Relaxed structures from a DFT study of interstitial H in amorphous InGaZnO4

They can include metastable forms and reference structures, such as a clean host or a free molecule. Learned potentials proposed many of the starting structures, and made any amorphous part.

A periodic cell (Ga24HIn24O96Zn24, charge -1), relaxed in r2SCAN:
169
Lattice="12.9229 0 0 0 12.9229 0 0 0 12.9229" pbc="T T T"
O 5.849 0.719 0.108
O 8.555 8.372 0.102
O 9.62 2.8 0.246
Ga 7.025 5.024 0.225
H 2.425 7.476 0.191
Ga 12.796 10.792 0.262
O 1.497 3.813 0.609
O 8.831 5.507 0.648
In 3.839 0.463 0.704
O 0.343 6.187 0.66
O 11.362 9.801 0.729
Ga 9.732 7.085 0.936
O 11.018 0.232 0.972
O 6.531 10.49 1.084
Ga 3.265 4.153 1.174
O 3.455 11.111 1.306
O 8.145 -0.001 1.43
O 4.869 8.084 1.45
In 6.91 8.453 1.399
Ga 0.049 0.706 1.578
O 12.165 2.499 1.681
O 6.906 3.81 1.675
O 0.378 11.76 1.666
Ga 1.591 7.016 1.806
O 2.038 0.863 1.88
Zn 6.65 1.134 1.852
In 9.214 3.907 1.976
In 0.054 4.552 2.129
Ga 5.173 11.071 2.119
O 2.921 5.767 2.191
Ga 9.73 0.02 2.282
O 10.403 7.699 2.502
O 5.022 12.856 2.502
Zn 10.947 9.581 2.612
Zn 2.117 11.813 2.552
O 2.206 8.586 2.651
O 3.627 3.286 2.772
O 11.004 4.585 2.94
O 7.368 7.21 2.918
Ga 4.011 8.453 2.985
O 0.337 6.483 3.194
O 10.322 11.458 3.234
O 9.632 1.51 3.413
O 12.727 0.757 3.542
In 2.079 2.121 3.646
Ga 6.711 3.7 3.558
O 4.867 10.004 3.561
O 6.529 1.841 3.689
In 11.487 2.471 3.821
Zn 3.762 5.045 3.797
Zn 11.231 6.452 3.785
O 0.546 3.485 3.936
O 8.457 4.245 3.894
O 12.289 9.77 4.101
Zn 1.312 9.359 4.192
Zn 5.064 0.644 4.349
O 5.641 4.961 4.276
Ga 6.324 6.686 4.28
O 1.679 11.284 4.302
O 4.583 7.429 4.389
In 12.437 11.907 4.525
O 7.983 9.794 4.696
O 3.241 1.007 4.843
Zn 8.181 1.321 4.757
Zn 9.208 11.255 4.801
Zn 1.008 6.383 4.996
Zn 6.044 10.215 5.064
O 2.783 5.538 5.434
O 10.314 7.62 5.39
Zn 9.246 3.973 5.627
Ga 8.585 8.314 5.609
O 5.081 12.053 5.607
O 12.252 5.704 5.655
O 1.657 8.113 5.663
Zn 11.55 9.059 5.696
O 7.14 7.188 5.847
O 8.131 12.573 5.825
O 11.06 2.949 5.853
O 7.798 2.729 6
Zn 12.875 3.908 5.992
Zn 3.49 7.391 5.95
O 10.858 11.664 6.022
In 2.763 12.242 5.955
O 1.72 3.032 6.419
O 0.616 12.791 6.376
Ga 2.881 4.381 6.849
Zn 10.896 6.26 6.878
O 5.948 9.861 6.976
Zn 6.462 12.024 6.952
O 2.529 10.519 7.053
O 4.537 3.747 7.31
Zn 1.286 9.107 7.312
O 9.621 4.845 7.377
O 8.705 8.74 7.436
O 12.308 9.582 7.36
In 9.394 12.424 7.548
Ga 7.617 2.201 7.7
O 4.136 7.795 7.735
Zn 4.176 9.913 7.693
In 12.35 11.696 7.74
In 0.992 1.579 7.755
In 6.633 8.066 7.838
O 2.944 0.604 7.852
O 6.234 0.979 7.927
In 10.8 2.826 8.12
O 9.247 1.462 8.169
O 12.74 3.515 8.153
O 2.296 5.425 8.292
In 4.43 1.976 8.373
O 12.02 0.868 8.511
O 11.29 7.176 8.502
Zn 5.693 4.664 8.618
O 6.861 6.163 8.646
In 10.386 9.1 8.622
O 7.618 11.822 8.655
O 10.509 11.228 8.828
O 7.35 3.579 8.857
Ga 8.469 5.085 8.853
Ga 2.977 7.036 8.953
O 1.449 8.112 9.058
Zn 0.803 4.635 9.274
O 4.207 10.895 9.375
O 0.853 11.717 9.439
Ga 12.701 7.515 9.62
In 2.904 12.506 9.787
Ga 6.479 12.914 9.752
O 9.99 3.779 9.902
O 6.311 8.689 9.923
O 1.539 1.437 10.03
O 4.654 3.569 10.033
O 4.757 0.778 10.112
Zn 8.308 10.831 10.206
O 8.912 6.095 10.342
O 9.075 9.058 10.317
O 11.926 9.015 10.379
In 12.604 0.425 10.503
O 12.801 5.916 10.52
O 3.766 6.545 10.529
Zn 0.448 10.236 10.525
Ga 5.306 10.078 10.583
O 7.403 1.212 10.755
O 1.861 4.26 10.962
Ga 3.675 4.761 10.994
O 6.503 11.43 11.039
In 7.668 7.561 11.06
In 8.81 2.61 11.188
In 10.697 5.416 11.161
O 10.658 1.205 11.317
In 5.636 2.25 11.58
O 12.005 11.637 11.674
O 7.078 3.777 11.803
In 1.812 2.31 11.939
O 4.189 9.371 11.863
O 2.928 12.312 11.911
In 10.359 9.214 11.962
O 9.132 11.31 11.976
O 11.977 4.004 12.119
Ga 0.606 5.07 12.184
O 10.8 7.125 12.343
O 1.248 9.935 12.284
Ga 10.422 12.519 12.259
O 0.142 1.246 12.513
O 6.386 6.712 12.544
Ga 2.956 10.553 12.532
In 4.202 7.266 12.588
O 3.716 2.402 12.713
O 4.207 5.039 12.744
Ga 11.403 2.349 12.865
Zn 7.294 11.94 12.865

A periodic cell (Ga24HIn24O96Zn24, charge -1), relaxed in HSE06:
169
Lattice="12.9229 0 0 0 12.9229 0 0 0 12.9229" pbc="T T T"
O 5.831 0.73 0.106
O 8.545 8.371 0.1
Ga 7.027 5.025 0.218
H 2.44 7.466 0.168
Ga 12.806 10.786 0.242
O 9.624 2.81 0.256
O 1.491 3.824 0.619
In 3.831 0.459 0.687
O 8.827 5.517 0.65
O 0.355 6.19 0.669
O 11.374 9.797 0.704
Ga 9.728 7.092 0.931
O 11.018 0.223 0.973
O 6.532 10.492 1.101
Ga 3.253 4.175 1.18
O 3.454 11.108 1.301
O 8.15 0.011 1.415
O 4.882 8.078 1.439
In 6.911 8.465 1.402
Ga 0.036 0.698 1.574
O 0.391 11.763 1.631
O 12.163 2.489 1.68
O 6.92 3.833 1.676
Zn 6.644 1.117 1.85
Ga 1.591 7.003 1.824
O 2.036 0.864 1.876
In 9.217 3.929 1.968
In 0.05 4.537 2.133
Ga 5.162 11.068 2.119
O 2.939 5.782 2.196
Ga 9.729 0.01 2.277
O 10.413 7.702 2.486
Zn 2.11 11.821 2.543
O 5.008 12.852 2.49
Zn 10.946 9.596 2.596
O 2.214 8.572 2.651
O 3.612 3.3 2.77
O 11.009 4.577 2.927
O 7.362 7.242 2.924
Ga 4.02 8.437 2.972
O 0.344 6.453 3.199
O 10.277 11.432 3.211
O 9.645 1.476 3.429
O 12.697 0.728 3.529
O 4.874 9.988 3.55
In 2.088 2.117 3.62
Ga 6.725 3.699 3.55
O 6.523 1.843 3.683
In 11.485 2.45 3.814
Zn 3.775 5.049 3.808
Zn 11.238 6.452 3.769
O 0.543 3.448 3.923
O 8.475 4.214 3.887
O 12.293 9.796 4.099
Zn 1.316 9.367 4.183
Zn 5.047 0.641 4.34
O 5.663 4.966 4.261
Ga 6.328 6.694 4.281
O 1.683 11.295 4.3
O 4.582 7.421 4.384
In 12.459 11.913 4.558
O 7.983 9.8 4.725
O 3.221 1.005 4.839
Zn 8.178 1.327 4.754
Zn 9.203 11.266 4.797
Zn 1.003 6.379 5.011
Zn 6.036 10.21 5.071
O 2.782 5.524 5.445
O 10.32 7.638 5.391
Zn 9.257 3.95 5.633
Ga 8.589 8.318 5.615
O 5.082 12.056 5.608
O 12.254 5.692 5.665
O 1.65 8.115 5.655
Zn 11.549 9.088 5.694
O 11.062 2.933 5.843
O 7.143 7.2 5.844
O 8.14 12.579 5.835
Zn 3.481 7.385 5.945
O 7.796 2.728 6.003
Zn 12.858 3.887 5.992
O 10.867 11.673 6.019
In 2.76 12.247 5.96
O 0.617 12.785 6.394
O 1.697 3.033 6.454
Ga 2.866 4.374 6.863
Zn 10.895 6.269 6.876
Zn 6.468 12.04 6.95
O 5.945 9.854 6.987
O 2.545 10.518 7.03
O 4.513 3.733 7.33
Zn 1.291 9.115 7.306
O 9.631 4.84 7.389
O 8.713 8.728 7.444
O 12.315 9.605 7.36
In 9.397 12.432 7.543
Ga 7.621 2.205 7.7
O 4.106 7.794 7.737
Zn 4.174 9.904 7.714
In 0.989 1.571 7.773
In 6.652 8.075 7.84
In 12.348 11.702 7.755
O 2.942 0.612 7.867
O 6.237 0.99 7.933
O 9.258 1.469 8.145
In 10.792 2.835 8.14
O 12.722 3.495 8.179
O 2.283 5.422 8.299
In 4.434 1.968 8.38
O 12.031 0.856 8.53
O 11.294 7.203 8.49
Zn 5.69 4.658 8.619
O 6.856 6.167 8.614
In 10.385 9.106 8.625
O 7.628 11.842 8.659
O 7.353 3.59 8.841
Ga 8.455 5.098 8.839
O 10.498 11.224 8.804
Ga 2.963 7.032 8.957
O 1.437 8.107 9.057
Zn 0.79 4.635 9.28
O 4.195 10.886 9.394
O 0.862 11.721 9.44
Ga 12.692 7.52 9.621
In 2.91 12.509 9.795
Ga 6.491 12.922 9.76
O 9.982 3.768 9.928
O 6.33 8.692 9.924
O 1.542 1.435 10.047
O 4.649 3.568 10.046
O 4.766 0.775 10.105
Zn 8.321 10.839 10.206
O 8.904 6.097 10.332
O 9.085 9.06 10.323
O 11.926 9.02 10.381
In 12.617 0.431 10.512
O 12.779 5.92 10.518
O 3.757 6.536 10.527
Zn 0.46 10.232 10.516
Ga 5.317 10.076 10.583
O 7.402 1.231 10.752
O 1.847 4.269 10.977
Ga 3.664 4.758 10.999
O 6.513 11.429 11.034
In 7.677 7.564 11.065
In 8.806 2.611 11.215
In 10.684 5.413 11.156
O 10.666 1.21 11.33
In 5.628 2.248 11.58
O 12.021 11.652 11.668
O 7.074 3.761 11.817
In 1.802 2.327 11.944
O 4.209 9.369 11.867
O 2.948 12.298 11.906
In 10.364 9.203 11.956
O 9.149 11.316 11.972
O 11.963 4.023 12.134
Ga 0.59 5.082 12.188
O 10.781 7.119 12.332
O 1.262 9.937 12.272
Ga 10.439 12.521 12.257
O 0.142 1.263 12.511
O 6.387 6.7 12.522
Ga 2.97 10.544 12.528
In 4.206 7.261 12.584
O 3.699 2.387 12.698
O 4.197 5.034 12.744
Ga 11.404 2.356 12.865
Zn 7.31 11.923 12.87

A periodic cell (Ga24HIn24O96Zn24, charge +1), relaxed in r2SCAN:
169
Lattice="12.9229 0 0 0 12.9229 0 0 0 12.9229" pbc="T T T"
Ga 11.218 1.952 0.039
O 5.766 0.712 0.096
O 9.705 2.96 0.106
O 8.526 8.357 0.138
Ga 6.946 4.977 0.234
Ga 12.766 10.783 0.238
In 3.767 0.465 0.688
O 1.578 4.008 0.654
O 8.724 5.454 0.745
O 11.345 9.76 0.74
O 10.855 0.184 0.862
Ga 9.583 7.028 0.901
O 6.452 10.491 1.009
Ga 3.367 4.148 1.19
O 4.718 8.113 1.342
In 6.782 8.442 1.283
O 3.412 11.096 1.315
O 8.035 0.061 1.365
Ga 0.105 0.685 1.678
O 12.076 2.34 1.693
O 6.869 3.717 1.702
O 0.319 11.752 1.664
Zn 6.558 1.216 1.833
Ga 1.808 6.947 1.824
O 2.008 0.88 1.926
In 12.81 4.36 1.94
In 9.143 3.778 1.986
H 11.525 7.434 2.078
Ga 5.153 11.106 2.096
Ga 9.598 0.063 2.235
O 3.216 5.823 2.178
O 10.616 7.497 2.43
O 4.967 12.881 2.491
Zn 11.008 9.936 2.581
Zn 2.097 11.801 2.557
O 2.227 8.547 2.669
O 3.652 3.27 2.801
O 0.345 6.315 2.755
O 7.319 7.304 2.881
O 10.931 4.455 2.951
Ga 4.046 8.457 2.987
O 10.207 11.575 3.249
O 9.533 1.614 3.309
O 4.922 10 3.521
O 12.695 0.724 3.603
Ga 6.713 3.697 3.622
O 6.509 1.84 3.724
In 2.092 2.17 3.726
Zn 3.818 5.008 3.828
In 11.447 2.408 3.873
O 0.491 3.472 3.873
O 8.446 4.317 3.923
Zn 10.908 6.123 3.971
O 12.236 9.799 4.09
Zn 1.303 9.373 4.176
O 5.673 4.986 4.318
Ga 6.329 6.719 4.274
O 1.66 11.274 4.298
Zn 5.049 0.633 4.35
O 4.591 7.468 4.419
Zn 0.944 6.291 4.699
O 8.013 9.816 4.733
In 12.48 11.922 4.659
Zn 8.14 1.315 4.776
O 3.228 0.97 4.851
Zn 9.216 11.29 4.89
Zn 6.049 10.217 5.059
O 10.255 7.522 5.336
O 2.708 5.51 5.361
O 12.21 5.67 5.5
O 1.497 8.001 5.547
Ga 8.571 8.321 5.632
Zn 11.58 8.898 5.633
O 5.085 12.049 5.616
Zn 9.241 3.96 5.654
O 11.045 2.946 5.873
O 7.143 7.174 5.859
Zn 3.377 7.372 5.9
O 8.134 12.617 5.886
O 7.792 2.747 6.021
Zn 12.89 3.88 5.953
In 2.788 12.204 5.971
O 10.847 11.777 6.058
O 1.75 3.005 6.348
O 0.653 12.756 6.42
Ga 2.888 4.381 6.812
Zn 10.962 6.211 6.879
O 2.528 10.38 6.893
O 5.933 9.868 6.973
Zn 6.466 12.021 6.962
Zn 1.237 9.033 7.242
O 4.559 3.782 7.315
O 12.273 9.572 7.275
O 9.675 4.827 7.424
O 8.704 8.717 7.447
In 9.394 12.453 7.629
Ga 7.647 2.225 7.726
O 4.117 7.752 7.675
Zn 4.147 9.877 7.678
In 1.018 1.583 7.751
In 6.599 8.074 7.811
In 12.346 11.678 7.765
O 2.948 0.594 7.859
O 6.265 1.008 7.952
O 12.789 3.546 8.082
O 9.262 1.499 8.247
In 10.859 2.818 8.174
In 4.437 1.974 8.346
O 2.292 5.408 8.254
O 11.315 7.189 8.439
O 12.043 0.888 8.513
Zn 5.758 4.656 8.644
In 10.388 9.103 8.615
O 7.604 11.795 8.671
O 6.911 6.219 8.773
O 10.536 11.219 8.847
O 7.471 3.614 8.916
Ga 8.532 5.16 8.858
Ga 2.969 7.015 8.916
O 1.437 8.091 9.009
Zn 0.812 4.639 9.271
O 4.094 10.85 9.36
O 0.844 11.704 9.449
Ga 12.693 7.502 9.596
In 2.889 12.531 9.818
Ga 6.476 12.908 9.755
O 6.3 8.74 9.897
O 4.705 3.54 10.005
O 4.748 0.767 10.096
O 1.528 1.462 10.062
O 10.293 3.698 10.072
Zn 8.11 10.627 10.183
O 9.038 8.93 10.286
O 8.986 5.968 10.449
O 11.899 8.986 10.375
In 12.601 0.41 10.503
O 12.822 5.924 10.52
O 3.794 6.505 10.481
Zn 0.436 10.204 10.517
Ga 5.197 10.054 10.572
O 7.403 1.177 10.792
In 7.595 7.427 10.932
O 1.886 4.306 10.956
Ga 3.718 4.716 10.963
O 6.405 11.408 11.021
In 8.791 2.638 11.074
O 10.58 1.08 11.267
In 10.787 5.353 11.359
In 5.612 2.22 11.575
O 11.978 11.601 11.657
O 7.057 3.74 11.815
O 4.071 9.288 11.82
O 9.043 11.147 11.936
O 2.895 12.281 11.924
In 1.722 2.425 11.969
In 10.291 9.165 11.957
Ga 10.315 12.371 12.126
Ga 0.876 5.426 12.192
O 1.211 9.914 12.293
O 0.077 1.294 12.494
O 6.374 6.707 12.525
O 10.826 7.139 12.461
In 4.121 7.194 12.516
Ga 2.917 10.526 12.545
O 3.646 2.415 12.723
O 4.307 4.991 12.706
O 12.195 4.659 12.772
Zn 7.195 11.965 12.824
O 1.844 6.857 12.882

A periodic cell (Ga24HIn24O96Zn24, charge +1), relaxed in HSE06:
169
Lattice="12.9229 0 0 0 12.9229 0 0 0 12.9229" pbc="T T T"
Ga 11.224 1.946 0.045
O 5.739 0.727 0.087
O 9.706 2.937 0.138
O 8.514 8.348 0.137
Ga 6.966 4.971 0.232
Ga 12.794 10.758 0.207
In 3.755 0.466 0.675
O 1.564 4.016 0.654
O 8.736 5.444 0.741
O 11.38 9.733 0.724
O 10.874 0.177 0.874
Ga 9.582 7.022 0.887
O 6.459 10.497 1.035
Ga 3.347 4.168 1.187
O 8.043 0.114 1.31
O 4.735 8.099 1.334
In 6.789 8.456 1.299
O 3.413 11.092 1.309
O 0.323 11.729 1.636
Ga 0.08 0.656 1.684
O 12.092 2.327 1.688
O 6.889 3.727 1.706
Zn 6.549 1.228 1.818
Ga 1.804 6.938 1.828
O 1.991 0.863 1.924
In 12.809 4.342 1.945
In 9.153 3.787 1.995
H 11.521 7.426 2.049
Ga 5.142 11.106 2.101
Ga 9.581 0.087 2.217
O 3.218 5.829 2.183
O 10.62 7.439 2.408
Zn 11.053 10.039 2.55
Zn 2.087 11.793 2.548
O 4.955 12.882 2.477
O 2.234 8.536 2.669
O 3.638 3.28 2.787
O 0.358 6.287 2.764
O 7.308 7.321 2.887
O 10.944 4.425 2.956
Ga 4.053 8.442 2.974
O 10.109 11.567 3.205
O 9.531 1.614 3.308
O 4.924 9.986 3.512
O 12.627 0.676 3.586
Ga 6.728 3.699 3.619
O 6.501 1.845 3.717
In 2.108 2.161 3.686
Zn 3.827 5.011 3.831
In 11.445 2.391 3.87
O 0.494 3.42 3.868
O 8.46 4.302 3.926
Zn 10.947 6.121 3.955
O 12.24 9.846 4.088
Zn 1.306 9.38 4.167
Zn 5.032 0.634 4.339
O 5.687 4.987 4.304
Ga 6.329 6.722 4.278
O 1.674 11.285 4.305
O 4.588 7.46 4.411
Zn 0.947 6.287 4.718
In 12.523 11.933 4.718
Zn 8.133 1.323 4.773
O 8.009 9.816 4.763
O 3.209 0.977 4.85
Zn 9.204 11.3 4.879
Zn 6.041 10.206 5.066
O 10.269 7.54 5.335
O 2.71 5.496 5.371
O 12.21 5.656 5.504
O 1.494 8.01 5.543
Ga 8.579 8.318 5.633
Zn 11.575 8.936 5.625
O 5.081 12.052 5.614
Zn 9.252 3.933 5.665
O 11.047 2.924 5.867
O 7.144 7.185 5.856
Zn 3.373 7.366 5.897
O 8.137 12.622 5.888
O 7.786 2.744 6.025
Zn 12.869 3.854 5.962
In 2.798 12.214 5.98
O 10.852 11.787 6.053
O 1.725 3.009 6.401
O 0.659 12.754 6.452
Ga 2.869 4.379 6.829
Zn 10.951 6.217 6.873
O 2.542 10.397 6.892
O 5.929 9.863 6.984
Zn 6.468 12.035 6.957
Zn 1.242 9.051 7.236
O 4.53 3.768 7.332
O 12.282 9.603 7.268
O 9.68 4.822 7.439
O 8.717 8.701 7.451
In 9.393 12.46 7.613
Ga 7.647 2.226 7.727
O 4.083 7.759 7.679
Zn 4.144 9.869 7.7
In 1.017 1.579 7.783
In 6.626 8.088 7.815
In 12.337 11.688 7.787
O 2.95 0.602 7.872
O 6.264 1.016 7.954
O 12.763 3.531 8.114
O 9.27 1.501 8.219
In 10.849 2.819 8.209
O 2.277 5.418 8.262
In 4.441 1.969 8.352
O 11.328 7.219 8.416
O 12.051 0.881 8.539
Zn 5.747 4.653 8.635
In 10.386 9.106 8.617
O 6.899 6.221 8.736
O 7.614 11.813 8.673
Ga 8.504 5.171 8.842
O 10.517 11.215 8.823
O 7.459 3.624 8.895
Ga 2.951 7.023 8.924
O 1.424 8.104 9.017
Zn 0.798 4.646 9.273
O 4.094 10.843 9.384
O 0.851 11.708 9.451
Ga 12.682 7.51 9.596
In 2.899 12.53 9.821
Ga 6.487 12.915 9.757
O 6.314 8.725 9.903
O 4.692 3.542 10.018
O 4.756 0.765 10.088
O 1.535 1.455 10.071
O 10.283 3.678 10.114
Zn 8.145 10.655 10.188
O 9.046 8.939 10.291
O 8.98 5.974 10.427
O 11.898 8.996 10.373
In 12.617 0.408 10.516
O 12.805 5.933 10.518
O 3.769 6.506 10.488
Zn 0.469 10.182 10.492
Ga 5.221 10.048 10.571
O 7.398 1.198 10.782
In 7.613 7.437 10.948
O 1.867 4.309 10.964
Ga 3.698 4.718 10.963
O 6.425 11.406 11.017
In 8.791 2.63 11.126
O 10.583 1.072 11.285
In 10.782 5.356 11.346
In 5.602 2.221 11.567
O 11.999 11.607 11.657
O 7.055 3.72 11.83
O 4.106 9.286 11.83
O 9.077 11.14 11.946
O 2.917 12.272 11.919
In 1.714 2.436 11.966
In 10.292 9.164 11.957
Ga 10.342 12.366 12.139
Ga 0.862 5.435 12.198
O 1.243 9.909 12.267
O 10.794 7.141 12.428
O 0.077 1.31 12.477
O 6.384 6.684 12.511
In 4.137 7.187 12.512
Ga 2.945 10.52 12.535
O 3.624 2.408 12.714
O 4.28 4.997 12.702
O 12.181 4.691 12.784
Zn 7.193 11.96 12.829
O 1.838 6.852 12.893

A periodic cell (Ga24HIn24O96Zn24, charge +1), relaxed in r2SCAN:
169
Lattice="12.9229 0 0 0 12.9229 0 0 0 12.9229" pbc="T T T"
O 1.793 6.868 -0.001
O 5.77 0.736 0.11
Ga 11.219 1.955 0.061
O 9.748 3.029 0.081
Ga 12.851 10.816 0.127
Ga 7.031 5.055 0.194
O 8.561 8.441 0.162
O 8.884 5.546 0.579
H 11.856 8.626 0.64
In 3.771 0.482 0.702
O 1.571 4.012 0.661
O 11.573 9.563 0.747
O 10.854 0.181 0.866
Ga 9.632 7.176 1.025
O 6.426 10.492 0.998
Ga 3.366 4.165 1.186
In 6.781 8.442 1.24
O 8.086 0.017 1.31
O 4.704 8.143 1.325
O 3.401 11.088 1.311
O 0.355 11.744 1.579
Ga 0.103 0.667 1.673
O 12.082 2.332 1.701
O 6.956 3.861 1.67
O 2.011 0.875 1.939
Zn 6.595 1.102 1.853
In 9.191 3.93 1.943
Ga 1.786 6.931 1.868
In 12.836 4.341 1.982
Ga 5.128 11.074 2.1
O 3.224 5.832 2.191
Ga 9.623 12.87 2.248
O 4.97 12.854 2.499
O 10.433 7.688 2.573
Zn 2.086 11.782 2.551
O 2.23 8.53 2.698
Zn 10.851 9.577 2.744
O 3.667 3.277 2.789
O 0.372 6.271 2.846
O 7.252 7.191 2.774
O 10.961 4.489 2.951
Ga 4.053 8.42 2.989
O 10.188 11.372 3.158
O 9.57 1.439 3.379
O 4.901 9.978 3.527
O 12.646 0.657 3.568
Ga 6.741 3.696 3.569
O 6.523 1.839 3.672
In 2.122 2.169 3.716
Zn 3.842 5.005 3.84
Zn 11.116 6.317 3.797
In 11.424 2.366 3.866
O 0.485 3.405 3.892
O 8.482 4.244 3.901
O 12.282 9.778 4.129
Zn 1.325 9.37 4.203
Zn 5.059 0.639 4.349
O 5.7 4.952 4.323
Ga 6.349 6.689 4.252
O 1.683 11.282 4.304
O 4.614 7.441 4.421
O 7.991 9.788 4.678
In 12.481 11.88 4.653
Zn 8.15 1.303 4.769
Zn 0.983 6.305 4.778
Zn 9.207 11.264 4.842
O 3.252 1.008 4.88
Zn 6.051 10.207 5.046
O 2.742 5.52 5.379
O 10.298 7.574 5.388
O 12.22 5.676 5.471
Zn 9.259 3.954 5.643
O 1.541 8.02 5.604
Ga 8.599 8.328 5.604
O 5.074 12.048 5.607
Zn 11.6 8.941 5.694
O 7.178 7.16 5.828
O 11.057 2.922 5.868
Zn 12.878 3.88 5.93
Zn 3.418 7.378 5.918
O 8.111 12.577 5.854
O 7.8 2.733 6.007
O 10.829 11.744 6.028
In 2.78 12.234 5.98
O 1.746 3.048 6.394
O 0.637 12.779 6.42
Zn 10.939 6.208 6.819
Ga 2.861 4.434 6.864
O 5.915 9.847 6.949
O 2.515 10.429 6.938
Zn 6.444 12.028 6.95
Zn 1.245 9.061 7.265
O 12.299 9.615 7.326
O 4.537 3.862 7.38
O 9.698 4.804 7.417
O 8.685 8.793 7.408
In 9.367 12.442 7.586
Ga 7.639 2.239 7.715
O 4.071 7.779 7.711
Zn 4.148 9.892 7.675
In 1.004 1.605 7.768
In 6.633 8.07 7.778
In 12.334 11.709 7.78
O 2.943 0.634 7.867
O 6.242 1.04 7.948
O 12.765 3.532 8.111
O 9.248 1.485 8.235
In 10.839 2.812 8.159
O 2.192 5.494 8.262
In 4.427 2.025 8.362
O 11.306 7.212 8.379
O 12.041 0.879 8.547
In 10.378 9.122 8.578
O 7.562 11.821 8.649
Zn 5.803 4.703 8.68
O 6.991 6.249 8.837
O 10.499 11.237 8.83
O 7.467 3.627 8.906
Ga 8.678 5.07 8.97
Ga 2.91 7.071 8.952
O 1.378 8.188 9.133
Zn 0.741 4.665 9.294
O 4.071 10.876 9.359
O 0.843 11.674 9.478
Ga 12.597 7.471 9.626
Ga 6.452 0.016 9.743
O 6.266 8.777 9.837
In 2.881 12.562 9.821
O 4.714 3.576 10.036
O 10.143 3.793 10.013
O 4.737 0.804 10.108
O 1.517 1.451 10.082
Zn 8.072 10.633 10.128
O 8.98 8.936 10.216
Zn 0.651 9.983 10.342
O 11.873 9.012 10.366
In 12.607 0.353 10.524
O 9.05 6.066 10.486
O 3.749 6.534 10.496
O 12.752 5.918 10.563
Ga 5.186 10.074 10.55
O 7.387 1.175 10.81
In 7.527 7.412 10.821
O 1.853 4.318 10.961
Ga 3.684 4.738 10.961
O 6.398 11.424 11.008
In 8.792 2.608 11.081
O 10.561 1.108 11.276
In 5.616 2.259 11.598
In 10.652 5.371 11.604
O 11.895 11.579 11.677
O 7.089 3.778 11.802
O 4.084 9.293 11.805
In 10.224 9.2 11.868
O 9.055 11.123 11.915
O 2.907 12.304 11.934
In 1.713 2.432 11.974
Ga 10.268 12.406 12.134
Ga 0.838 5.441 12.203
O 1.262 9.902 12.204
O 0.071 1.283 12.495
O 6.391 6.747 12.495
In 4.084 7.205 12.53
Ga 2.952 10.543 12.528
O 10.912 7.273 12.561
O 3.642 2.434 12.732
O 4.274 5.025 12.698
O 12.179 4.664 12.823
Zn 7.173 11.943 12.805
